Relaxed structures: Ca3Pt2Ga9

In Ca3Pt2Ga9, one Ca atom in 6 (16-fold site) was replaced by Mg or Ta. All runs used one cell of 28 atoms, in which the atoms and the lattice relaxed.

Ca3Pt2Ga9 (C2/m), relaxed in HSE06:
{"group": "C2/m", "cell": {"a": 13.208, "b": 10.019, "c": 4.271, "beta": 108.87}, "sites": [["Ca", "2a", 0, 0, 0], ["Ca", "4i", 0.179, 0.5, 0.6788], ["Ga", "2b", 0, 0.5, 0], ["Ga", "8j", 0.1233, 0.2811, 0.1235], ["Ga", "8j", 0.174, 0.1321, 0.674], ["Pt", "4h", 0, 0.2639, 0.5]]}

Ca3Pt2Ga9 (C2/m), relaxed in HSE12s:
{"group": "C2/m", "cell": {"a": 13.215, "b": 10.03, "c": 4.274, "beta": 108.87}, "sites": [["Ca", "2a", 0, 0, 0], ["Ca", "4i", 0.179, 0.5, 0.6792], ["Ga", "2b", 0, 0.5, 0], ["Ga", "8j", 0.1229, 0.2812, 0.1227], ["Ga", "8j", 0.174, 0.1325, 0.674], ["Pt", "4h", 0, 0.2635, 0.5]]}

Mg substituting for Ca (16-fold site) in Ca3Pt2Ga9 (C2/m), 1 in 6, relaxed in r2SCAN:
28
Lattice="-2.1181 4.9497 6.2399 -2.1181 -4.9497 6.2399 8.4747 0 0.0008" pbc="T T T"
Ga 2.113 -1.316 2.104
Ga 6.363 -1.296 2.085
Ga 2.136 1.263 2.177
Ga 6.335 1.287 2.202
Ca 4.236 -0.05 3.988
Ca -0.003 -0.044 3.982
Ga 2.114 2.223 4.582
Ga 6.355 2.266 4.649
Ga 6.354 -2.097 4.721
Ga 2.119 -2.116 4.771
Mg 6.355 -4.699 6.236
Pt -0.044 -2.544 6.228
Pt 4.279 -2.544 6.242
Ga 2.117 0.183 6.235
Ga 6.355 0.166 6.236
Pt 0.022 2.09 6.233
Pt 4.213 2.09 6.238
Ca 2.117 4.915 6.235
Ga -2.12 -2.097 7.75
Ga 2.115 -2.116 7.7
Ga -2.12 2.266 7.822
Ga 2.12 2.223 7.889
Ca -0.002 -0.05 8.482
Ca 4.237 -0.044 8.489
Ga -2.101 1.287 10.269
Ga 2.098 1.263 10.294
Ga -2.129 -1.296 10.386
Ga 2.121 -1.316 10.366

Mg substituting for Ca (16-fold site) in Ca3Pt2Ga9 (C2/m), 1 in 6, relaxed in PBEsol:
28
Lattice="-2.1081 4.92 6.2051 -2.1081 -4.92 6.2051 8.4351 0 0.0009" pbc="T T T"
Ga 2.103 -1.307 2.115
Ga 6.334 -1.283 2.09
Ga 2.13 1.258 2.171
Ga 6.301 1.285 2.199
Ca -0.003 -0.035 3.97
Ca 4.216 -0.044 3.976
Ga 2.105 2.206 4.576
Ga 6.324 2.233 4.649
Ga 2.109 -2.108 4.733
Ga 6.324 -2.108 4.674
Mg 6.325 -4.715 6.201
Pt -0.043 -2.49 6.193
Pt 4.257 -2.49 6.208
Ga 6.325 0.103 6.201
Ga 2.107 0.151 6.201
Pt 0.022 2.122 6.198
Pt 4.192 2.122 6.203
Ca 2.107 4.897 6.201
Ga -2.109 -2.108 7.727
Ga 2.105 -2.108 7.669
Ga -2.109 2.233 7.752
Ga 2.11 2.206 7.825
Ca -0.002 -0.044 8.426
Ca 4.217 -0.035 8.431
Ga -2.087 1.285 10.203
Ga 2.084 1.258 10.23
Ga -2.12 -1.283 10.311
Ga 2.111 -1.307 10.286

Mg substituting for Ca (16-fold site) in Ca3Pt2Ga9 (C2/m), 1 in 6, relaxed in HSE06:
28
Lattice="-2.129 4.9761 6.2605 -2.129 -4.9761 6.2605 8.5191 0 0.0011" pbc="T T T"
Ga 2.124 -1.328 2.118
Ga 6.396 -1.307 2.097
Ga 2.147 1.287 2.19
Ga 6.368 1.312 2.216
Ca -0.003 -0.039 3.998
Ca 4.259 -0.046 4.003
Ga 2.126 2.224 4.63
Ga 6.387 -2.114 4.744
Ga 6.389 2.264 4.698
Ga 2.131 -2.13 4.792
Pt -0.043 -2.548 6.249
Mg 6.388 -4.729 6.257
Pt 4.3 -2.548 6.264
Ga 6.388 0.127 6.257
Ga 2.128 0.151 6.256
Pt 0.023 2.124 6.254
Pt 4.234 2.124 6.259
Ca 2.128 4.95 6.256
Ga 2.126 -2.13 7.72
Ga -2.13 -2.114 7.769
Ga -2.132 2.264 7.814
Ga 2.131 2.224 7.883
Ca -0.002 -0.046 8.509
Ca 4.26 -0.039 8.514
Ga -2.111 1.312 10.296
Ga 2.11 1.287 10.322
Ga -2.139 -1.307 10.416
Ga 2.133 -1.328 10.394

Mg substituting for Ca (16-fold site) in Ca3Pt2Ga9 (C2/m), 1 in 6, relaxed in HSE12s:
28
Lattice="-2.1308 4.9795 6.2608 -2.1308 -4.9795 6.2608 8.5258 0 0.0009" pbc="T T T"
Ga 2.125 -1.332 2.118
Ga 6.402 -1.312 2.097
Ga 2.147 1.291 2.187
Ga 6.375 1.315 2.212
Ca -0.003 -0.038 3.996
Ca 4.262 -0.044 4
Ga 2.127 2.223 4.635
Ga 6.392 -2.12 4.746
Ga 6.393 2.262 4.704
Ga 2.132 -2.134 4.794
Pt -0.041 -2.541 6.249
Mg 6.393 -4.731 6.257
Pt 4.301 -2.541 6.264
Ga 2.13 0.148 6.256
Ga 6.393 0.123 6.257
Pt 0.023 2.132 6.254
Pt 4.237 2.132 6.259
Ca 2.13 4.955 6.256
Ga 2.128 -2.134 7.719
Ga -2.132 -2.12 7.766
Ga -2.133 2.262 7.809
Ga 2.133 2.223 7.878
Ca -0.002 -0.044 8.513
Ca 4.263 -0.038 8.516
Ga -2.115 1.315 10.301
Ga 2.113 1.291 10.326
Ga -2.142 -1.312 10.415
Ga 2.135 -1.332 10.395

Ta substituting for Ca (16-fold site) in Ca3Pt2Ga9 (C2/m), 1 in 6, relaxed in r2SCAN:
{"group": "C2/m", "cell": {"a": 13.011, "b": 9.568, "c": 8.504, "beta": 109.15}, "sites": [["Ca", "2c", 0, 0, 0.5], ["Ca", "4i", 0.1982, 0.5, 0.8512], ["Ca", "4i", 0.1986, 0.5, 0.3473], ["Ga", "2b", 0, 0.5, 0], ["Ga", "2d", 0, 0.5, 0.5], ["Ga", "8j", 0.1276, 0.2755, 0.0637], ["Ga", "8j", 0.1371, 0.2815, 0.5699], ["Ga", "8j", 0.1547, 0.1308, 0.8306], ["Ga", "8j", 0.1561, 0.1301, 0.3255], ["Pt", "8j", 0.0006, 0.3058, 0.2538], ["Ta", "2a", 0, 0, 0]]}

Ta substituting for Ca (16-fold site) in Ca3Pt2Ga9 (C2/m), 1 in 6, relaxed in PBEsol:
{"group": "C2/m", "cell": {"a": 12.901, "b": 9.522, "c": 8.461, "beta": 109.24}, "sites": [["Ca", "2c", 0, 0, 0.5], ["Ca", "4i", 0.2009, 0.5, 0.8522], ["Ca", "4i", 0.2014, 0.5, 0.349], ["Ga", "2b", 0, 0.5, 0], ["Ga", "2d", 0, 0.5, 0.5], ["Ga", "8j", 0.1295, 0.2769, 0.0646], ["Ga", "8j", 0.1381, 0.2816, 0.5701], ["Ga", "8j", 0.1529, 0.1311, 0.8298], ["Ga", "8j", 0.1539, 0.1305, 0.324], ["Pt", "8j", 0.0005, 0.3122, 0.2536], ["Ta", "2a", 0, 0, 0]]}

Ta substituting for Ca (16-fold site) in Ca3Pt2Ga9 (C2/m), 1 in 6, relaxed in HSE06:
{"group": "C2/m", "cell": {"a": 13.016, "b": 9.606, "c": 8.544, "beta": 109.25}, "sites": [["Ca", "2c", 0, 0, 0.5], ["Ca", "4i", 0.2007, 0.5, 0.852], ["Ca", "4i", 0.2009, 0.5, 0.3488], ["Ga", "2b", 0, 0.5, 0], ["Ga", "2d", 0, 0.5, 0.5], ["Ga", "8j", 0.1281, 0.2766, 0.064], ["Ga", "8j", 0.1372, 0.2819, 0.5699], ["Ga", "8j", 0.1526, 0.1316, 0.8297], ["Ga", "8j", 0.1541, 0.131, 0.3244], ["Pt", "8j", 0.0007, 0.3107, 0.2531], ["Ta", "2a", 0, 0, 0]]}

Ta substituting for Ca (16-fold site) in Ca3Pt2Ga9 (C2/m), 1 in 6, relaxed in HSE12s:
{"group": "C2/m", "cell": {"a": 13.021, "b": 9.611, "c": 8.552, "beta": 109.26}, "sites": [["Ca", "2c", 0, 0, 0.5], ["Ca", "4i", 0.2003, 0.5, 0.852], ["Ca", "4i", 0.2005, 0.5, 0.3485], ["Ga", "2b", 0, 0.5, 0], ["Ga", "2d", 0, 0.5, 0.5], ["Ga", "8j", 0.1273, 0.2763, 0.0636], ["Ga", "8j", 0.1369, 0.282, 0.5698], ["Ga", "8j", 0.1526, 0.1317, 0.8297], ["Ga", "8j", 0.1541, 0.131, 0.3245], ["Pt", "8j", 0.0007, 0.3099, 0.2534], ["Ta", "2a", 0, 0, 0]]}
